Relaxed structures: P-3m1 SrMg2Sb2(10-11) on Pbcn AlTaO4(010)

2 cells of SrMg2Sb2(10-11) on 4 of AlTaO4(010), with [1-210] along [001]; the film is strained by +1.1% and +0.8% in the plane and −0.2% along its normal. The learned potential PET-MAD placed the film on the substrate, for up to three pairs of terminations. DFT then relaxed up to 6 Å on each side of the interface, with the rest of the substrate held and the rest of the film rigid, and the same atoms of each slab alone.

The interface (32 Al, 28 Mg, 128 O, 28 Sb, 14 Sr and 32 Ta atoms), relaxed in r2SCAN+rVV10:
262
Lattice="0 4.7488 0 -17.85 0 0 0 0 60.48" pbc="T T F"
O -14.566 2.503 7.101
O -10.104 2.503 7.101
O -5.641 2.503 7.101
O -1.179 2.503 7.101
O -16.669 4.622 7.1
O -12.207 4.622 7.1
O -7.745 4.622 7.1
O -3.282 4.622 7.1
Al -13.387 1.188 7.462
Al -8.925 1.188 7.462
Al -4.462 1.188 7.462
Al 0 1.188 7.462
Ta -15.619 3.562 8.282
Ta -11.156 3.562 8.282
Ta -6.694 3.562 8.282
Ta -2.231 3.562 8.282
O -14.352 0.291 8.642
O -9.89 0.291 8.642
O -5.427 0.291 8.642
O -0.965 0.291 8.642
O -16.886 2.085 8.641
O -12.423 2.085 8.641
O -7.96 2.085 8.641
O -3.498 2.085 8.641
O -14.626 2.721 10.02
O -10.164 2.721 10.02
O -5.701 2.721 10.02
O -1.238 2.721 10.02
O -16.612 4.404 10.02
O -12.149 4.404 10.02
O -7.687 4.404 10.02
O -3.224 4.404 10.02
Ta -13.388 1.187 10.322
Ta -8.926 1.187 10.322
Ta -4.463 1.187 10.322
Ta -0.001 1.187 10.322
Al -15.619 3.561 11.388
Al -11.157 3.561 11.388
Al -6.694 3.561 11.388
Al -2.232 3.561 11.388
O -14.575 0.355 11.528
O -10.113 0.355 11.528
O -5.65 0.355 11.528
O -1.188 0.355 11.528
O -16.66 2.018 11.527
O -12.198 2.018 11.527
O -7.735 2.018 11.527
O -3.273 2.018 11.527
O -14.58 2.737 12.806
O -10.118 2.737 12.806
O -5.655 2.737 12.806
O -1.193 2.737 12.806
O -16.657 4.386 12.806
O -12.195 4.386 12.806
O -7.732 4.386 12.806
O -3.27 4.386 12.806
Al -15.619 1.187 12.893
Al -11.156 1.187 12.893
Al -6.694 1.187 12.893
Al -2.231 1.187 12.893
Ta -13.387 3.562 14.057
Ta -8.925 3.562 14.057
Ta -4.463 3.562 14.057
Ta 0 3.562 14.057
O -14.608 0.387 14.271
O -10.146 0.387 14.271
O -5.683 0.387 14.271
O -1.221 0.387 14.271
O -16.629 1.987 14.271
O -12.167 1.987 14.271
O -7.704 1.987 14.271
O -3.242 1.987 14.271
O -14.398 2.762 15.684
O -9.935 2.762 15.684
O -5.473 2.762 15.684
O -1.01 2.762 15.684
O -16.84 4.362 15.684
O -12.377 4.362 15.684
O -7.915 4.362 15.684
O -3.452 4.362 15.684
Ta -15.619 1.187 15.898
Ta -11.156 1.187 15.898
Ta -6.694 1.187 15.898
Ta -2.231 1.187 15.898
O -14.426 0.363 17.149
O -9.964 0.363 17.149
O -5.501 0.363 17.149
O -1.039 0.363 17.149
O -16.811 2.011 17.149
O -12.349 2.011 17.149
O -7.886 2.011 17.149
O -3.424 2.011 17.149
Al -13.387 3.562 17.062
Al -8.925 3.562 17.062
Al -4.463 3.562 17.062
Al 0 3.562 17.062
O -14.426 2.737 18.435
O -9.964 2.737 18.435
O -5.501 2.737 18.435
O -1.039 2.737 18.435
O -16.811 4.386 18.435
O -12.349 4.386 18.435
O -7.886 4.386 18.435
O -3.424 4.386 18.435
Al -13.387 1.187 18.523
Al -8.925 1.187 18.523
Al -4.463 1.187 18.523
Al 0 1.187 18.523
Ta -15.619 3.562 19.687
Ta -11.156 3.562 19.687
Ta -6.694 3.562 19.687
Ta -2.231 3.562 19.687
O -14.398 0.387 19.9
O -9.935 0.387 19.9
O -5.473 0.387 19.9
O -1.01 0.387 19.9
O -16.84 1.987 19.9
O -12.377 1.987 19.9
O -7.915 1.987 19.9
O -3.452 1.987 19.9
O -14.608 2.762 21.314
O -10.146 2.762 21.314
O -5.683 2.762 21.314
O -1.221 2.762 21.314
O -16.629 4.362 21.314
O -12.167 4.362 21.314
O -7.704 4.362 21.314
O -3.242 4.362 21.314
Ta -13.387 1.187 21.528
Ta -8.925 1.187 21.528
Ta -4.463 1.187 21.528
Ta 0 1.187 21.528
Al -15.619 3.562 22.692
Al -11.156 3.562 22.692
Al -6.694 3.562 22.692
Al -2.231 3.562 22.692
O -14.58 0.363 22.779
O -10.118 0.363 22.779
O -5.655 0.363 22.779
O -1.193 0.363 22.779
O -16.657 2.011 22.779
O -12.195 2.011 22.779
O -7.732 2.011 22.779
O -3.27 2.011 22.779
Al -11.167 1.181 24.126
O -14.584 2.724 24.066
O -10.108 2.736 24.069
O -5.65 2.748 24.065
O -1.184 2.745 24.08
O -16.665 4.378 24.077
O -12.205 4.367 24.057
O -7.738 4.395 24.066
O -3.278 4.402 24.069
Al -15.628 1.185 24.168
Al -6.675 1.188 24.178
Al -2.232 1.198 24.184
Ta -17.836 3.548 25.332
Ta -13.398 3.558 25.309
Ta -8.91 3.559 25.299
Ta -4.464 3.576 25.307
O -14.622 0.342 25.52
O -10.159 0.357 25.473
O -16.622 1.985 25.545
O -12.155 1.965 25.505
O -7.68 2.039 25.53
O -3.227 2.049 25.541
O -5.719 0.388 25.564
O -1.235 0.375 25.56
O -3.525 4.506 26.939
O -14.319 2.639 26.953
O -9.824 2.662 26.993
O -5.395 2.735 27.006
O -0.919 2.683 26.99
O -16.9 4.379 27.007
O -12.454 4.353 26.958
O -8.063 4.534 26.972
Ta -11.132 1.154 27.084
Ta -15.605 1.129 27.216
Ta -2.184 1.183 27.229
Ta -6.728 1.279 27.241
Al -4.437 3.704 28.247
Al -13.382 3.461 28.278
Al 0.001 3.49 28.34
Al -8.934 3.645 28.28
O -5.765 0.204 28.382
O -1.188 0.178 28.421
O -12.167 2.027 28.37
O -16.572 2.131 28.448
O -14.609 0.114 28.486
O -10.298 0.094 28.458
O -3.22 2.307 28.455
O -7.68 2.342 28.566
Mg -11.485 0.751 30.039
Mg -2.749 2.389 30.355
Sr -15.45 0.717 30.78
Sr -6.674 2.413 30.939
Sb -13.008 3.155 30.999
Sb -4.138 4.739 30.981
Sb -0.096 2.866 31.186
Sb -8.934 0.128 31.332
Mg -1.498 0.286 32.178
Mg -10.391 2.668 32.193
Mg -4.703 0.208 33.731
Mg -13.628 2.835 33.73
Sb -15.056 0.442 34.399
Sb -6.113 2.6 34.428
Sr -8.526 0.263 34.692
Sr -17.458 2.764 34.661
Sb -2.065 0.326 34.961
Sb -10.99 2.7 34.961
Mg -12.435 0.337 35.744
Mg -3.51 2.712 35.744
Mg -15.495 0.333 37.245
Mg -6.57 2.708 37.245
Sb -8.013 0.341 38.028
Sb -16.938 2.716 38.028
Sr -1.53 0.332 38.299
Sr -10.455 2.707 38.299
Sb -12.899 0.326 38.572
Sb -3.974 2.7 38.572
Mg -5.42 0.337 39.356
Mg -14.345 2.712 39.356
Mg -8.479 0.333 40.857
Mg -17.404 2.708 40.857
Sb -0.998 0.341 41.639
Sb -9.923 2.716 41.639
Sr -12.365 0.332 41.91
Sr -3.44 2.707 41.91
Sb -5.884 0.326 42.183
Sb -14.809 2.7 42.183
Mg -16.255 0.337 42.967
Mg -7.33 2.712 42.967
Mg -1.464 0.333 44.468
Mg -10.389 2.708 44.468
Sb -11.832 0.341 45.25
Sb -2.908 2.716 45.25
Sr -5.349 0.332 45.522
Sr -14.274 2.707 45.522
Sb -16.718 0.326 45.795
Sb -7.793 2.7 45.795
Mg -9.239 0.337 46.578
Mg -0.314 2.712 46.578
Mg -12.298 0.333 48.079
Mg -3.373 2.708 48.079
Sb -4.817 0.341 48.862
Sb -13.742 2.716 48.862
Sr -16.162 0.335 49.146
Sr -7.237 2.709 49.146
Sb -9.704 0.335 49.409
Sb -0.779 2.71 49.409
Mg -2.244 0.336 50.193
Mg -11.169 2.711 50.193
Mg -5.369 0.336 51.656
Mg -14.294 2.711 51.656
Sb -15.672 0.336 52.536
Sb -6.747 2.71 52.536
Sr -9.134 0.332 52.681
Sr -0.209 2.707 52.681
Sb -2.659 0.332 53.04
Sb -11.584 2.707 53.04
Mg -13.018 0.334 53.37
Mg -4.093 2.708 53.37

The strained slab of P-3m1 SrMg2Sb2(10-11) alone (28 Mg, 28 Sb and 14 Sr atoms), relaxed in r2SCAN+rVV10:
70
Lattice="0 4.7488 0 -17.85 0 0 0 0 36" pbc="T T F"
Mg -11.711 0.397 6.53
Mg -2.786 2.771 6.531
Sb -4.22 0.397 6.848
Sb -13.145 2.772 6.848
Sr -15.589 0.396 7.236
Sr -6.665 2.77 7.236
Sb -9.056 0.396 7.362
Sb -0.131 2.77 7.362
Mg -1.507 0.396 8.252
Mg -10.432 2.77 8.252
Mg -4.635 0.398 9.707
Mg -13.56 2.772 9.707
Sb -15.013 0.398 10.504
Sb -6.088 2.772 10.504
Sr -8.555 0.395 10.763
Sr -17.48 2.769 10.764
Sb -2.058 0.392 11.05
Sb -10.983 2.766 11.05
Mg -12.429 0.403 11.834
Mg -3.504 2.778 11.834
Mg -15.488 0.399 13.335
Mg -6.563 2.774 13.335
Sb -8.007 0.408 14.117
Sb -16.932 2.782 14.117
Sr -1.523 0.398 14.389
Sr -10.448 2.773 14.389
Sb -12.893 0.392 14.662
Sb -3.968 2.766 14.662
Mg -5.413 0.403 15.445
Mg -14.338 2.778 15.445
Mg -8.473 0.399 16.946
Mg -17.398 2.774 16.946
Sb -0.991 0.408 17.729
Sb -9.916 2.782 17.729
Sr -12.358 0.398 18
Sr -3.433 2.773 18
Sb -5.877 0.392 18.273
Sb -14.802 2.766 18.273
Mg -16.248 0.403 19.057
Mg -7.323 2.778 19.057
Mg -1.457 0.399 20.558
Mg -10.382 2.774 20.558
Sb -11.826 0.408 21.34
Sb -2.901 2.782 21.34
Sr -5.343 0.398 21.612
Sr -14.268 2.773 21.612
Sb -16.712 0.392 21.885
Sb -7.787 2.766 21.885
Mg -9.232 0.403 22.668
Mg -0.307 2.778 22.668
Mg -12.292 0.399 24.169
Mg -3.367 2.774 24.169
Sb -4.81 0.408 24.951
Sb -13.735 2.782 24.951
Sr -16.155 0.401 25.236
Sr -7.23 2.775 25.236
Sb -9.697 0.402 25.498
Sb -0.772 2.776 25.498
Mg -2.238 0.403 26.283
Mg -11.163 2.777 26.283
Mg -5.362 0.402 27.746
Mg -14.287 2.777 27.746
Sb -15.665 0.402 28.626
Sb -6.74 2.776 28.626
Sr -9.128 0.398 28.771
Sr -0.203 2.773 28.771
Sb -2.652 0.398 29.129
Sb -11.578 2.773 29.129
Mg -13.011 0.4 29.46
Mg -4.086 2.775 29.46
